Relaxed structures: Ta4AlGe

Films of Ta4AlGe with (100) faces were cut to different thicknesses. Each has the bulk's composition, and bare surfaces. Indices refer to the conventional cell of the ordered crystal (I422). The in-plane lattice was held at the bulk's, and all atoms relaxed.

Ta4AlGe (I422), relaxed in r2SCAN+D3(BJ):
{"group": "I422", "cell": {"a": 6.26, "c": 5.091}, "sites": [["Al", "2a", 0, 0, 0], ["Ge", "2b", 0, 0, 0.5], ["Ta", "8j", 0.1588, 0.3412, 0.75]]}

The (100) surface of Ta4AlGe (I422), 6.2 Å film, relaxed in r2SCAN:
12
Lattice="6.2873 0 0 0 5.1125 0 0 0 18.1009" pbc="T T F"
Ta 0.801 1.273 6.89
Ta 5.486 3.839 6.89
Ge 3.144 0 7.144
Al 3.144 2.556 7.075
Ta 5.269 1.303 8.709
Ta 1.018 3.809 8.709
Ta 2.126 1.253 9.392
Ta 4.162 3.859 9.392
Al 0 0 11.026
Ge 0 2.556 10.957
Ta 3.945 1.283 11.211
Ta 2.342 3.829 11.211

The (100) surface of Ta4AlGe (I422), 6.2 Å film, relaxed in PBEsol:
12
Lattice="6.2503 0 0 0 5.0989 0 0 0 18.1009" pbc="T T F"
Ta 0.777 1.264 6.899
Ta 5.473 3.835 6.899
Ge 3.125 0 7.131
Al 3.125 2.549 7.063
Ta 5.237 1.3 8.732
Ta 1.013 3.799 8.732
Ta 2.112 1.249 9.369
Ta 4.139 3.849 9.369
Al 0 0 11.038
Ge 0 2.549 10.97
Ta 3.903 1.286 11.202
Ta 2.348 3.813 11.202

The (100) surface of Ta4AlGe (I422), 6.2 Å film, relaxed in r2SCAN+D3(BJ):
12
Lattice="6.2597 0 0 0 5.0915 0 0 0 18.1009" pbc="T T F"
Ta 0.788 1.265 6.872
Ta 5.472 3.827 6.872
Ge 3.13 0 7.142
Al 3.13 2.546 7.07
Ta 5.254 1.295 8.717
Ta 1.006 3.797 8.717
Ta 2.124 1.251 9.384
Ta 4.136 3.841 9.384
Al 0 0 11.031
Ge 0 2.546 10.959
Ta 3.917 1.281 11.229
Ta 2.342 3.81 11.229

The (100) surface of Ta4AlGe (I422), 9.4 Å film, relaxed in r2SCAN:
18
Lattice="6.2873 0 0 0 5.1125 0 0 0 21.2236" pbc="T T F"
Ta 0.854 1.283 6.925
Ta 5.433 3.83 6.925
Al 3.144 2.556 7.029
Ge 3.144 0 7.193
Ta 5.126 1.3 8.501
Ta 1.161 3.812 8.501
Ta 2.264 1.294 9.497
Ta 4.023 3.818 9.497
Al 0 0 10.612
Ge 0 2.556 10.612
Ta 4.023 1.294 11.727
Ta 2.264 3.818 11.727
Ta 1.161 1.3 12.723
Ta 5.126 3.812 12.723
Ge 3.144 0 14.03
Al 3.144 2.556 14.195
Ta 5.433 1.283 14.298
Ta 0.854 3.83 14.298

The (100) surface of Ta4AlGe (I422), 9.4 Å film, relaxed in PBEsol:
18
Lattice="6.2503 0 0 0 5.0989 0 0 0 21.2236" pbc="T T F"
Ta 0.835 1.277 6.957
Al 3.125 2.549 7.013
Ta 5.415 3.822 6.957
Ge 3.125 0 7.191
Ta 5.082 1.299 8.523
Ta 1.168 3.8 8.523
Ta 2.259 1.289 9.5
Ta 3.991 3.81 9.5
Al 0 0 10.612
Ge 0 2.549 10.612
Ta 3.991 1.289 11.723
Ta 2.259 3.81 11.723
Ta 1.168 1.299 12.7
Ta 5.082 3.8 12.7
Ge 3.125 0 14.033
Al 3.125 2.549 14.21
Ta 5.415 1.277 14.267
Ta 0.835 3.822 14.267

The (100) surface of Ta4AlGe (I422), 9.4 Å film, relaxed in r2SCAN+D3(BJ):
18
Lattice="6.2597 0 0 0 5.0915 0 0 0 21.2236" pbc="T T F"
Ta 0.844 1.277 6.915
Ta 5.416 3.814 6.915
Al 3.13 2.546 7.03
Ge 3.13 0 7.2
Ta 5.107 1.295 8.506
Ta 1.153 3.797 8.506
Ta 2.255 1.289 9.5
Ta 4.005 3.803 9.5
Al 0 0 10.612
Ge 0 2.546 10.612
Ta 4.005 1.289 11.724
Ta 2.255 3.803 11.724
Ta 1.153 1.295 12.718
Ta 5.107 3.797 12.718
Ge 3.13 0 14.023
Al 3.13 2.546 14.194
Ta 5.416 1.277 14.308
Ta 0.844 3.814 14.308

The (100) surface of Ta4AlGe (I422), 12.5 Å film, relaxed in r2SCAN:
24
Lattice="6.2873 0 0 0 5.1125 0 0 0 24.3463" pbc="T T F"
Ta 0.855 1.262 6.943
Ta 5.432 3.85 6.943
Al 3.144 2.556 6.978
Ge 3.144 0 7.188
Ta 5.099 1.307 8.492
Ta 1.188 3.806 8.492
Ta 2.25 1.292 9.504
Ta 4.037 3.82 9.504
Al 0 0 10.572
Ge 0 2.556 10.601
Ta 4.118 1.285 11.587
Ta 2.169 3.828 11.587
Ta 0.975 1.272 12.759
Ta 5.313 3.841 12.759
Ge 3.144 0 13.746
Al 3.144 2.556 13.774
Ta 5.394 1.264 14.842
Ta 0.894 3.848 14.842
Ta 1.955 1.249 15.854
Ta 4.332 3.863 15.854
Ge 0 2.556 17.158
Al 0 0 17.368
Ta 3.999 1.294 17.403
Ta 2.288 3.819 17.403

The (100) surface of Ta4AlGe (I422), 12.5 Å film, relaxed in PBEsol:
24
Lattice="6.2503 0 0 0 5.0989 0 0 0 24.3463" pbc="T T F"
Ta 0.837 1.255 6.984
Al 3.125 2.549 6.963
Ta 5.413 3.844 6.984
Ge 3.125 0 7.202
Ta 5.055 1.312 8.521
Ta 1.195 3.787 8.521
Ta 2.244 1.286 9.519
Ta 4.006 3.813 9.519
Al 0 0 10.577
Ge 0 2.549 10.611
Ta 4.091 1.283 11.589
Ta 2.159 3.816 11.589
Ta 0.966 1.266 12.757
Ta 5.284 3.833 12.757
Ge 3.125 0 13.735
Al 3.125 2.549 13.77
Ta 5.369 1.264 14.827
Ta 0.881 3.835 14.827
Ta 1.93 1.238 15.826
Ta 4.32 3.861 15.826
Ge 0 2.549 17.144
Al 0 0 17.383
Ta 3.963 1.295 17.363
Ta 2.288 3.804 17.363

The (100) surface of Ta4AlGe (I422), 12.5 Å film, relaxed in r2SCAN+D3(BJ):
24
Lattice="6.2597 0 0 0 5.0915 0 0 0 24.3463" pbc="T T F"
Ta 0.846 1.258 6.94
Ta 5.414 3.834 6.94
Al 3.13 2.546 6.982
Ge 3.13 0 7.201
Ta 5.08 1.302 8.501
Ta 1.18 3.79 8.501
Ta 2.24 1.287 9.511
Ta 4.02 3.805 9.511
Al 0 0 10.576
Ge 0 2.546 10.604
Ta 4.098 1.28 11.591
Ta 2.161 3.812 11.591
Ta 0.968 1.266 12.755
Ta 5.291 3.825 12.755
Ge 3.13 0 13.743
Al 3.13 2.546 13.771
Ta 5.37 1.259 14.835
Ta 0.89 3.832 14.835
Ta 1.95 1.244 15.845
Ta 4.309 3.848 15.845
Ge 0 2.546 17.145
Al 0 0 17.364
Ta 3.975 1.288 17.407
Ta 2.284 3.804 17.407
